Relaxed structures from a DFT study of interstitial H near the interface of amorphous Al2O3 on amorphous InGaZnO4

They can include metastable forms and reference structures, such as a clean host or a free molecule. Learned potentials proposed many of the starting structures, and made any amorphous part.

A periodic cell (Al52Ga20HIn20O158Zn20, net moment 1 μB), relaxed in r2SCAN:
271
Lattice="11 0 0 0 11 0 0 0 25.6374" pbc="T T T"
O 7.581 9.484 0.214
O 0.283 9.917 0.235
Ga 8.298 3.759 0.307
In 2.574 3.953 0.494
O 5.7 7.188 0.642
Zn 6.951 0.254 0.688
Zn 3.549 0.542 0.682
Ga 5.694 5.304 1.071
O 8.966 5.341 1.071
In 3.576 7.52 1.089
O 1.391 7.721 1.127
In 9.415 9.09 1.056
O 5.845 3.232 1.163
In 10.95 6.146 1.163
O 3.84 5.39 1.315
O 3.077 2.205 1.64
O 9.085 2.675 1.602
Zn 10.99 2.898 1.642
O 3.339 9.815 1.596
O 0.402 0.972 1.737
Zn 1.461 9.639 1.849
O 0.932 4.483 2.175
O 5.818 0.292 2.345
O 9.642 7.543 2.536
O 8.79 10.606 2.46
Ga 5.787 2.125 2.566
O 6.396 5.566 2.855
Zn 8.441 5.819 2.932
Ga 10.364 0.31 3.089
O 4.291 7.71 3.1
Ga 2.831 2.034 3.44
Zn 8.849 2.889 3.507
O 0.393 9.733 3.502
In 4.265 9.893 3.496
O 1.058 6.738 3.71
O 7.151 2.109 3.811
O 4.585 2.7 3.879
Zn 4.975 4.716 3.959
Ga 1.332 4.893 3.971
Ga 10.723 7.982 3.984
In 7.374 10.935 4.128
O 2.891 0.37 4.166
O 9.353 4.572 4.241
Zn 2.873 7.143 4.306
In 6.033 7.34 4.303
O 1.62 3.025 4.357
O 10.092 1.476 4.486
O 6.017 9.409 4.479
O 3.199 5.207 4.574
O 7.928 6.927 5.021
Zn 1.586 10.187 5.049
O 2.968 8.858 5.163
Ga 5.709 2.447 5.487
O 6.153 4.258 5.524
O 8.739 10.074 5.506
Zn 0.112 2.969 5.651
O 10.66 8.148 5.787
O 6.6 0.93 5.937
O 0.836 4.931 5.901
In 8.283 5.016 5.952
O 5.061 6.849 6.142
In 2.776 4.077 6.391
In 9.762 0.553 6.49
O 4.121 2.347 6.567
In 8.664 8.256 6.619
Zn 0.289 6.558 6.756
O 0.84 10.772 6.761
O 9.725 2.637 7.038
In 3.894 8.317 6.97
Zn 2.711 0.936 7.08
O 1.482 2.546 7.176
Zn 5.644 5.38 7.34
O 9.399 6.323 7.405
O 4.185 10.422 7.372
O 1.753 7.705 7.645
In 6.351 10.854 7.654
O 7.428 4.433 7.773
O 7.04 8.874 7.868
Ga 0.812 9.313 7.928
O 3.991 4.514 8.068
O 8.431 0.449 8.181
In 8.059 2.571 8.502
Ga 4.366 2.702 8.518
O 6.037 1.874 8.612
O 10.111 9.077 8.649
In 0.204 3.064 8.766
Zn 8.516 5.526 9.021
O 3.261 1.208 9.098
O 4.229 8.354 9.088
O 5.952 6.078 9.242
Ga 3.853 10.239 9.269
O 1.946 9.799 9.39
Zn 2.259 7.606 9.598
O 10.903 1.219 9.747
O 9.409 3.82 9.65
In 6.33 8.096 9.669
O 1.627 3.976 9.975
Zn 1.633 0.573 10.135
O 5.555 10.497 10.091
In 9.307 10.954 10.051
O 8.325 7.06 10.248
Ga 9.977 7.93 10.155
Ga 4.7 5.25 10.282
O 4.529 3.361 10.398
O 0.492 6.97 10.418
Zn 6.026 1.402 10.545
O 7.967 1.545 10.64
O 3.215 6.377 10.731
Ga 2.788 3.114 11.126
O 9.749 9.38 11.343
In 1.149 5.374 11.629
In 9.237 2.857 11.674
O 2.331 1.43 11.752
O 3.428 9.3 11.823
O 5.438 5.852 11.982
Zn 7.54 6.261 11.976
Ga 4.242 7.444 11.954
O 5.967 8.356 11.956
Zn 5.167 10.187 12.172
H 4.031 1.331 12.296
O 0.013 3.634 12.267
O 5.022 1.234 12.36
O 8.153 4.515 12.397
O 2.793 4.266 12.536
O 10.129 1.068 12.763
Ga 0.959 1.265 13.023
Ga 9.821 8.933 13.138
O 8.344 7.721 13.253
Ga 2.329 9.084 13.31
Zn 4.323 4.923 13.416
O 0.576 8.27 13.445
O 3.294 7.298 13.501
O 0.496 5.616 13.658
Ga 5.899 2.069 13.807
O 7.724 2.14 13.755
Ga 6.731 8.407 13.788
O 1.589 10.747 13.866
O 5.863 3.871 14.028
Al 7.774 4.036 14.041
O 6.263 10.182 14.002
Al 0.079 3.962 14.069
O 1.02 2.484 14.346
O 9.514 9.929 14.635
Al 0.64 6.977 14.677
In 9.312 1.063 14.776
O 9.441 3.704 14.829
O 7.502 5.55 15.03
O 3.131 9.204 15.095
O 5.752 7.575 15.21
Al 3.665 7.481 15.322
O 5.285 1.412 15.421
O 4.14 5.671 15.356
Al 1.969 10.429 15.616
Al 6.187 10.886 15.637
O 1.993 6.75 15.735
O 10.227 7.237 15.676
O 3.083 3.382 15.844
Al 5.85 5.638 15.8
Al 1.421 2.493 16.094
O 0.672 4.244 16.069
Al 2.463 5.031 16.09
Al 8.651 6.484 16.062
Al 9.846 8.977 16.127
O 7.813 0.301 16.2
O 2.273 0.973 16.316
O 8.179 8.239 16.348
O 0.511 9.658 16.359
O 10.554 1.844 16.486
Al 4.584 2.742 16.464
Al 9.828 3.542 16.666
O 5.76 4.064 16.777
O 5.538 9.719 16.769
Al 6.511 8.183 16.924
O 8.083 2.777 17.238
O 8.94 5.112 17.181
O 6.669 6.356 17.349
O 3.977 7.643 17.294
Al 7.295 4.295 17.622
O 2.76 10.148 17.722
Al 7.887 1.12 17.768
O 2.529 5.193 17.86
Al 4.215 9.289 17.854
O 4.289 1.924 17.97
O 1.549 2.563 18.062
Al 1.02 9.571 18.068
Al 2.638 1.026 18.165
Al 2.747 6.859 18.338
O 10.323 3.492 18.497
O 10.182 9.079 18.496
O 6.476 0.503 18.643
Al 10.883 1.766 18.626
Al 1.161 4.285 18.646
O 1.38 7.93 18.551
O 9.319 0.784 18.741
O 6.737 8.473 18.703
O 0.875 0.189 18.821
O 0.124 5.728 18.878
Al 7.208 6.762 19.139
Al 9.465 5.028 19.208
O 7.479 4.721 19.328
O 8.948 6.82 19.304
Al 10.703 7.42 19.251
Al 5.118 1.486 19.497
O 4.562 9.323 19.639
Al 9.484 10.273 19.638
Al 6.385 9.942 19.795
O 3.329 0.862 19.916
O 3.463 6.727 19.953
O 1.877 4.23 20.348
O 5.952 6.365 20.338
O 0.445 1.903 20.438
O 5.998 2.782 20.457
O 8.001 10.145 20.502
Al 0.982 0.189 20.709
Al 6.158 4.604 20.787
Al 4.854 7.742 20.75
O 2.059 9.735 20.837
O 5.577 0.328 20.887
O 9.773 4.702 20.939
O 0.107 7.467 20.983
Al 3.753 10.432 20.964
Al 2.951 5.459 21.062
O 10.453 10.35 21.066
Al 1.292 2.984 21.478
O 6.216 8.752 21.457
O 4.381 4.555 21.628
Al 6.606 1.642 21.826
Al 0.057 5.777 21.809
Al 1.659 8.163 21.767
O 3.622 8.257 22.003
Al 7.596 9.603 22.138
O 1.828 6.278 22.153
O 8.27 2.332 22.25
O 7.192 4.848 22.296
Al 8.876 4.188 22.39
O 1.006 0.46 22.522
O 2.69 2.45 22.499
O 0.437 3.972 22.635
O 3.868 10.923 22.765
Al 4.144 3.359 22.916
Al 10.611 10.236 22.864
O 6.99 0.09 23.006
O 9.068 9.073 22.988
O 5.61 2.385 23.125
O 9.788 5.94 23.085
Al 2.47 0.849 23.307
O 0.769 8.851 23.269
O 5.028 6.438 23.57
Al 4.15 7.909 23.634
Al 6.581 5.759 23.701
Al 5.352 10.829 23.749
Al 9.283 7.46 23.766
Al 8.714 1.724 23.875
O 10.007 0.531 24.179
O 9.316 3.543 24.199
O 7.581 7.166 24.187
O 5.367 9.121 24.246
Al 0.102 3.939 24.332
O 4.061 3.479 24.68
O 2.834 8.047 24.765
O 2.148 0.538 24.967
Al 5.715 2.645 25.02
Al 1.05 8.397 25.012
O 6.694 4.608 25.085
O 5.198 0.812 25.232
O 7.506 1.952 25.177
O 0.998 5.156 25.207
O 10.271 7.667 25.227
Al 6.566 8.225 25.201
O 0.583 2.58 25.343
Al 0.444 0.748 25.506

A periodic cell (Al52Ga20HIn20O158Zn20, net moment 1 μB), relaxed in r2SCAN:
271
Lattice="11 0 0 0 11 0 0 0 25.6374" pbc="T T T"
O 7.58 9.488 0.206
O 0.287 9.922 0.228
Ga 8.3 3.762 0.31
In 2.573 3.951 0.496
O 5.703 7.188 0.644
Zn 6.971 0.262 0.695
Zn 3.562 0.543 0.686
In 9.415 9.093 1.045
Ga 5.694 5.302 1.07
O 8.968 5.339 1.085
In 3.578 7.517 1.08
O 1.393 7.724 1.128
O 5.851 3.232 1.164
In 10.952 6.147 1.172
O 3.84 5.388 1.311
O 3.088 2.204 1.644
O 9.088 2.669 1.598
Zn 10.991 2.898 1.643
O 3.341 9.819 1.601
O 0.41 0.973 1.735
Zn 1.463 9.644 1.841
O 0.941 4.477 2.171
O 5.822 0.295 2.345
O 8.782 10.62 2.431
O 9.64 7.55 2.527
Ga 5.787 2.127 2.568
O 6.392 5.552 2.853
Zn 8.445 5.821 2.95
Ga 10.357 0.308 3.075
O 4.285 7.697 3.088
Ga 2.833 2.028 3.441
Zn 8.852 2.884 3.501
O 0.386 9.732 3.488
In 4.261 9.882 3.501
O 1.04 6.716 3.702
O 7.152 2.111 3.817
O 4.584 2.696 3.884
Zn 4.971 4.707 3.96
Ga 1.325 4.874 3.974
Ga 10.722 7.982 3.974
In 7.365 10.926 4.114
O 2.905 0.374 4.193
O 9.375 4.558 4.24
O 1.609 3.009 4.347
Zn 2.861 7.122 4.273
In 6.032 7.321 4.283
O 10.094 1.472 4.473
O 6.022 9.384 4.453
O 3.193 5.192 4.581
O 7.931 6.889 4.987
Zn 1.578 10.184 5.031
O 2.944 8.837 5.129
Ga 5.716 2.44 5.482
O 6.159 4.251 5.522
O 8.755 10.062 5.457
Zn 0.119 2.956 5.648
O 10.655 8.137 5.777
O 6.546 0.887 5.912
O 0.844 4.916 5.909
In 8.296 4.98 5.953
O 5.048 6.828 6.118
In 2.785 4.093 6.419
In 9.764 0.546 6.465
O 4.132 2.373 6.586
In 8.648 8.24 6.576
Zn 0.268 6.539 6.743
O 0.831 10.757 6.74
In 3.867 8.292 6.934
Zn 2.726 0.933 7.026
O 9.711 2.646 7.011
O 1.496 2.542 7.174
Zn 5.67 5.386 7.317
O 4.142 10.401 7.306
O 9.385 6.306 7.387
O 1.741 7.668 7.616
In 6.338 10.823 7.647
O 7.418 4.411 7.778
O 7.012 8.821 7.789
Ga 0.806 9.281 7.888
O 8.412 0.415 8.113
O 4.023 4.522 8.113
In 8.075 2.546 8.508
Ga 4.389 2.666 8.53
O 6.055 1.845 8.625
O 10.107 9.04 8.618
In 0.2 3.087 8.752
Zn 8.498 5.519 9.01
O 3.279 1.161 9.093
O 4.157 8.326 9.066
O 5.949 6.11 9.231
Ga 3.846 10.232 9.201
O 1.93 9.77 9.361
O 10.841 1.189 9.576
Zn 2.256 7.568 9.573
In 6.281 8.144 9.634
O 9.415 3.829 9.651
O 5.638 10.384 9.89
Zn 1.553 0.578 9.978
O 1.684 3.859 9.997
In 9.303 10.89 9.962
Ga 4.657 5.188 10.139
Ga 9.993 7.883 10.121
O 8.316 7.059 10.232
O 4.531 3.327 10.376
O 0.503 6.902 10.374
Zn 6.077 1.314 10.551
O 8.033 1.5 10.572
O 3.237 6.343 10.733
Ga 2.863 2.958 11.171
O 9.776 9.353 11.289
In 1.163 5.269 11.569
O 2.152 1.327 11.674
In 9.209 2.805 11.694
Zn 7.594 6.211 11.935
H 2.933 10.883 11.912
O 5.496 5.705 11.962
Ga 4.354 7.159 12.017
O 5.776 8.4 12.001
O 3.264 9.945 11.953
O 5.236 1.215 12.261
O 10.985 3.6 12.266
Zn 5.2 10.293 12.325
O 8.159 4.482 12.412
O 2.816 4.184 12.524
O 10.097 1.029 12.764
Ga 0.9 1.27 13.039
Ga 9.795 8.938 13.081
O 8.294 7.732 13.176
Zn 4.376 4.671 13.415
O 3.297 7.528 13.41
O 0.557 8.285 13.403
Ga 2.27 9.171 13.375
O 0.55 5.607 13.594
Ga 5.977 1.971 13.718
O 7.815 2.144 13.799
Ga 6.705 8.392 13.793
O 1.475 10.778 13.974
O 5.908 3.775 14.067
Al 0.073 3.981 14.058
Al 7.779 4.025 14.068
O 6.322 10.164 14.066
O 1.016 2.508 14.34
Al 0.635 6.971 14.61
O 9.483 9.903 14.588
In 9.334 1.031 14.798
O 9.454 3.804 14.851
O 7.47 5.572 15.021
O 3.102 9.245 15.134
O 4.138 5.702 15.25
O 5.732 7.599 15.225
Al 3.664 7.524 15.299
O 5.34 1.409 15.403
O 10.215 7.224 15.6
O 2.001 6.772 15.655
Al 1.941 10.451 15.699
Al 6.221 10.897 15.682
O 3.104 3.405 15.819
Al 5.827 5.676 15.808
Al 8.653 6.471 16.037
Al 1.428 2.528 16.085
O 0.693 4.276 16.058
Al 2.47 5.054 16.052
Al 9.833 8.962 16.056
O 7.859 0.274 16.244
O 2.273 1.013 16.333
O 8.19 8.224 16.35
Al 4.613 2.74 16.419
O 0.453 9.673 16.399
O 10.549 1.872 16.471
Al 9.819 3.564 16.665
O 5.738 4.103 16.777
O 5.539 9.727 16.794
Al 6.522 8.2 16.946
O 8.069 2.797 17.23
O 8.927 5.135 17.188
O 3.958 7.654 17.276
O 6.646 6.378 17.363
Al 7.279 4.316 17.622
O 2.725 10.158 17.702
Al 7.905 1.143 17.784
O 2.526 5.226 17.827
Al 4.189 9.303 17.842
O 4.301 1.94 17.946
O 1.548 2.596 18.064
Al 0.981 9.584 18.11
Al 2.64 1.062 18.166
Al 2.745 6.877 18.341
O 10.319 3.513 18.491
O 6.486 0.524 18.643
Al 10.892 1.797 18.65
Al 1.167 4.317 18.633
O 1.378 7.94 18.557
O 10.194 9.096 18.593
O 6.758 8.491 18.718
O 0.878 0.219 18.837
O 9.329 0.821 18.769
O 0.121 5.747 18.883
Al 9.464 5.04 19.217
Al 7.21 6.775 19.151
O 7.474 4.733 19.331
O 8.947 6.825 19.331
Al 10.697 7.434 19.282
Al 5.124 1.506 19.482
O 4.556 9.337 19.625
Al 9.48 10.31 19.674
Al 6.385 9.961 19.795
O 3.338 0.884 19.901
O 3.469 6.739 19.948
O 1.887 4.256 20.338
O 5.954 6.381 20.347
O 0.453 1.931 20.453
O 5.999 2.794 20.456
O 7.992 10.181 20.519
Al 0.979 0.213 20.729
Al 4.855 7.76 20.746
Al 6.158 4.616 20.789
O 2.059 9.757 20.841
O 5.569 0.343 20.88
O 9.783 4.703 20.945
O 0.112 7.473 21.007
Al 3.757 10.458 20.957
Al 2.96 5.479 21.065
O 10.446 10.39 21.098
Al 1.31 3.013 21.477
O 6.21 8.771 21.455
O 4.386 4.568 21.629
Al 6.605 1.651 21.826
Al 0.067 5.783 21.823
Al 1.664 8.179 21.777
O 3.622 8.266 22.002
Al 7.592 9.615 22.146
O 1.841 6.292 22.161
O 8.27 2.34 22.251
O 7.193 4.857 22.297
Al 8.874 4.196 22.391
O 1.013 0.477 22.54
O 2.702 2.462 22.495
O 0.462 3.996 22.641
O 3.873 10.936 22.764
Al 4.151 3.373 22.919
Al 10.614 10.252 22.883
O 6.984 0.101 23.009
O 9.066 9.082 22.994
O 5.616 2.4 23.126
O 9.787 5.944 23.089
Al 2.481 0.866 23.314
O 0.773 8.865 23.274
O 5.027 6.441 23.575
Al 4.149 7.913 23.632
Al 6.581 5.764 23.703
Al 9.282 7.466 23.765
Al 5.352 10.832 23.753
Al 8.717 1.734 23.875
O 10.007 0.541 24.188
O 9.323 3.549 24.197
O 7.58 7.17 24.186
O 5.365 9.123 24.246
Al 0.107 3.95 24.334
O 4.063 3.482 24.683
O 2.834 8.05 24.763
O 2.16 0.548 24.973
Al 5.718 2.647 25.02
Al 1.051 8.398 25.012
O 6.697 4.612 25.086
O 5.204 0.816 25.234
O 7.51 1.96 25.177
O 0.999 5.167 25.212
O 10.273 7.669 25.226
Al 6.564 8.228 25.201
O 0.593 2.589 25.342
Al 0.453 0.755 25.506

A periodic cell (Al52Ga20HIn20O158Zn20, net moment 1 μB), relaxed in r2SCAN:
271
Lattice="11 0 0 0 11 0 0 0 25.6374" pbc="T T T"
O 7.58 9.486 0.208
O 0.282 9.916 0.23
Ga 8.296 3.762 0.312
In 2.57 3.948 0.499
O 5.699 7.191 0.647
Zn 6.961 0.258 0.69
Zn 3.549 0.542 0.677
Ga 5.691 5.303 1.07
O 8.966 5.34 1.085
In 3.571 7.517 1.084
O 1.387 7.721 1.129
In 9.414 9.09 1.051
O 5.844 3.228 1.164
In 10.95 6.143 1.173
O 3.837 5.388 1.309
O 3.079 2.2 1.645
O 9.078 2.671 1.605
Zn 10.984 2.893 1.644
O 3.335 9.819 1.595
O 0.399 0.967 1.736
Zn 1.457 9.641 1.846
O 0.933 4.471 2.181
O 5.822 0.291 2.345
O 8.785 10.612 2.446
O 9.648 7.549 2.533
Ga 5.787 2.123 2.568
O 6.389 5.556 2.851
Zn 8.444 5.822 2.95
Ga 10.359 0.304 3.088
O 4.279 7.704 3.092
Ga 2.838 2.027 3.444
Zn 8.85 2.883 3.51
O 0.396 9.733 3.504
In 4.257 9.885 3.494
O 1.046 6.72 3.717
O 7.148 2.103 3.823
O 4.589 2.691 3.889
Zn 4.973 4.706 3.963
Ga 1.323 4.876 3.983
Ga 10.727 7.984 3.983
In 7.366 10.925 4.123
O 2.902 0.37 4.186
O 9.368 4.56 4.244
Zn 2.866 7.128 4.298
In 6.031 7.329 4.277
O 1.627 3.01 4.37
O 10.096 1.475 4.484
O 6.013 9.396 4.466
O 3.195 5.195 4.574
O 7.934 6.9 4.976
Zn 1.586 10.194 5.055
O 2.954 8.847 5.152
Ga 5.74 2.439 5.487
O 6.168 4.255 5.515
O 8.76 10.056 5.455
Zn 0.136 2.94 5.67
O 10.658 8.135 5.79
O 0.843 4.906 5.921
O 6.613 0.913 5.955
In 8.288 4.997 5.95
O 5.062 6.839 6.115
In 2.795 4.071 6.4
In 9.754 0.537 6.472
O 4.163 2.353 6.592
In 8.646 8.239 6.571
Zn 0.272 6.536 6.754
O 0.821 10.76 6.761
In 3.9 8.311 6.945
Zn 2.775 0.935 7.071
O 9.75 2.625 7.054
O 1.52 2.522 7.208
Zn 5.662 5.393 7.327
O 9.378 6.319 7.394
O 4.154 10.421 7.354
O 1.745 7.676 7.633
In 6.357 10.847 7.687
O 7.426 4.409 7.772
O 7.038 8.845 7.8
Ga 0.816 9.287 7.908
O 4.015 4.532 8.059
O 8.459 0.431 8.17
In 8.079 2.559 8.524
Ga 4.426 2.727 8.537
O 6.068 1.869 8.666
O 10.138 9.082 8.687
In 0.206 3.09 8.768
Zn 8.476 5.544 9.021
O 4.215 8.315 9.059
O 3.335 1.209 9.165
O 6.011 6.125 9.221
Ga 3.877 10.198 9.26
O 1.961 9.799 9.36
Zn 2.27 7.552 9.566
O 9.418 3.848 9.659
In 6.353 8.161 9.659
O 10.909 1.274 9.823
O 5.675 10.399 9.894
Zn 1.632 0.601 9.964
O 1.655 3.933 10.009
In 9.35 10.929 10.03
Ga 10.006 7.922 10.182
Ga 4.761 5.317 10.274
O 8.341 7.081 10.262
O 4.586 3.445 10.385
O 0.511 6.935 10.418
Zn 6.08 1.295 10.587
O 8.027 1.517 10.614
O 3.25 6.388 10.741
Ga 2.906 3.162 11.124
O 9.779 9.379 11.362
In 1.145 5.335 11.638
O 2.296 1.437 11.748
In 9.227 2.851 11.683
O 3.432 9.369 11.809
Ga 4.267 7.495 11.941
O 5.483 5.912 11.982
Zn 7.582 6.27 11.986
O 5.952 8.448 11.977
H 3.113 1.023 12.108
O 5.073 1.205 12.256
O 0.029 3.572 12.293
Zn 5.139 10.264 12.321
O 8.171 4.519 12.411
O 2.809 4.262 12.559
O 10.075 1.033 12.785
Ga 0.859 1.268 13.065
Ga 9.816 8.957 13.162
O 8.349 7.73 13.266
Ga 2.327 9.084 13.293
Zn 4.368 4.932 13.395
O 0.577 8.289 13.45
O 3.303 7.333 13.477
O 0.458 5.621 13.64
Ga 5.875 2.026 13.684
O 7.724 2.142 13.759
Ga 6.733 8.414 13.796
O 1.626 10.78 13.833
O 5.857 3.836 13.991
Al 7.747 4.017 14.045
Al 0.069 3.967 14.096
O 6.296 10.181 14.055
O 1.022 2.488 14.359
Al 0.632 6.981 14.665
O 9.52 9.935 14.672
In 9.262 1.066 14.807
O 9.43 3.706 14.844
O 7.488 5.549 15.029
O 3.139 9.223 15.076
O 5.749 7.587 15.218
O 4.143 5.684 15.336
Al 3.669 7.497 15.307
O 5.293 1.427 15.373
Al 1.98 10.446 15.596
O 1.997 6.756 15.703
O 10.234 7.242 15.682
Al 6.183 10.917 15.66
O 3.084 3.393 15.842
Al 5.845 5.664 15.81
Al 8.654 6.487 16.043
Al 1.427 2.508 16.104
O 0.672 4.258 16.052
Al 2.474 5.042 16.077
O 7.809 0.311 16.235
Al 9.856 8.979 16.171
O 2.272 0.983 16.31
O 0.536 9.663 16.343
Al 4.602 2.745 16.42
O 8.181 8.233 16.35
O 10.552 1.854 16.501
Al 9.816 3.548 16.674
O 5.76 4.077 16.761
O 5.539 9.732 16.781
Al 6.515 8.198 16.926
O 8.935 5.127 17.181
O 8.079 2.794 17.255
O 3.964 7.656 17.287
O 6.653 6.366 17.359
Al 7.286 4.316 17.62
O 2.773 10.167 17.723
Al 7.887 1.141 17.791
O 2.522 5.21 17.849
O 4.307 1.931 17.941
Al 4.219 9.296 17.858
O 1.556 2.577 18.058
Al 1.039 9.59 18.051
Al 2.654 1.043 18.151
Al 2.741 6.872 18.335
O 10.169 9.092 18.447
O 10.33 3.507 18.497
O 1.377 7.949 18.547
Al 10.888 1.776 18.618
Al 1.161 4.299 18.642
O 6.478 0.514 18.653
O 6.737 8.484 18.706
O 0.875 0.196 18.815
O 9.322 0.8 18.753
O 0.124 5.744 18.87
Al 7.205 6.773 19.142
Al 9.464 5.043 19.203
Al 10.702 7.433 19.24
O 7.476 4.739 19.329
O 8.948 6.837 19.307
Al 5.121 1.504 19.485
O 4.562 9.333 19.643
Al 9.485 10.277 19.625
Al 6.385 9.953 19.798
O 3.339 0.886 19.901
O 3.459 6.736 19.949
O 1.873 4.241 20.345
O 5.95 6.378 20.344
O 0.449 1.909 20.432
O 5.999 2.795 20.454
O 8.005 10.149 20.499
Al 0.981 0.194 20.702
Al 6.157 4.616 20.789
Al 4.85 7.754 20.752
O 2.073 9.752 20.838
O 5.574 0.343 20.886
O 9.774 4.713 20.933
O 0.112 7.481 20.972
Al 3.761 10.462 20.955
Al 2.949 5.469 21.061
O 10.459 10.339 21.052
Al 1.289 2.993 21.474
O 6.212 8.766 21.459
O 4.377 4.563 21.629
Al 6.604 1.653 21.826
Al 0.054 5.79 21.801
Al 1.665 8.174 21.764
O 3.617 8.246 22.008
Al 7.596 9.611 22.136
O 8.271 2.34 22.249
O 1.821 6.282 22.15
O 7.194 4.854 22.297
Al 8.88 4.197 22.388
O 1 0.466 22.516
O 2.687 2.456 22.496
O 0.428 3.973 22.634
O 3.867 10.931 22.762
Al 4.14 3.366 22.917
Al 10.611 10.238 22.856
O 6.988 0.097 23.004
O 9.068 9.078 22.984
O 5.61 2.396 23.124
O 9.785 5.949 23.076
Al 2.465 0.853 23.302
O 0.769 8.855 23.265
O 5.027 6.436 23.582
Al 4.147 7.906 23.637
Al 6.582 5.76 23.705
Al 5.351 10.829 23.747
Al 9.28 7.465 23.765
Al 8.714 1.731 23.874
O 10.005 0.534 24.174
O 9.314 3.55 24.202
O 7.579 7.169 24.188
O 5.362 9.122 24.246
Al 0.101 3.94 24.333
O 4.056 3.476 24.683
O 2.829 8.046 24.765
O 2.146 0.541 24.962
Al 5.713 2.644 25.02
Al 1.045 8.396 25.01
O 6.694 4.61 25.089
O 5.198 0.812 25.23
O 7.505 1.954 25.175
O 0.995 5.155 25.213
O 10.27 7.666 25.225
Al 6.561 8.227 25.201
O 0.58 2.58 25.344
Al 0.442 0.747 25.504
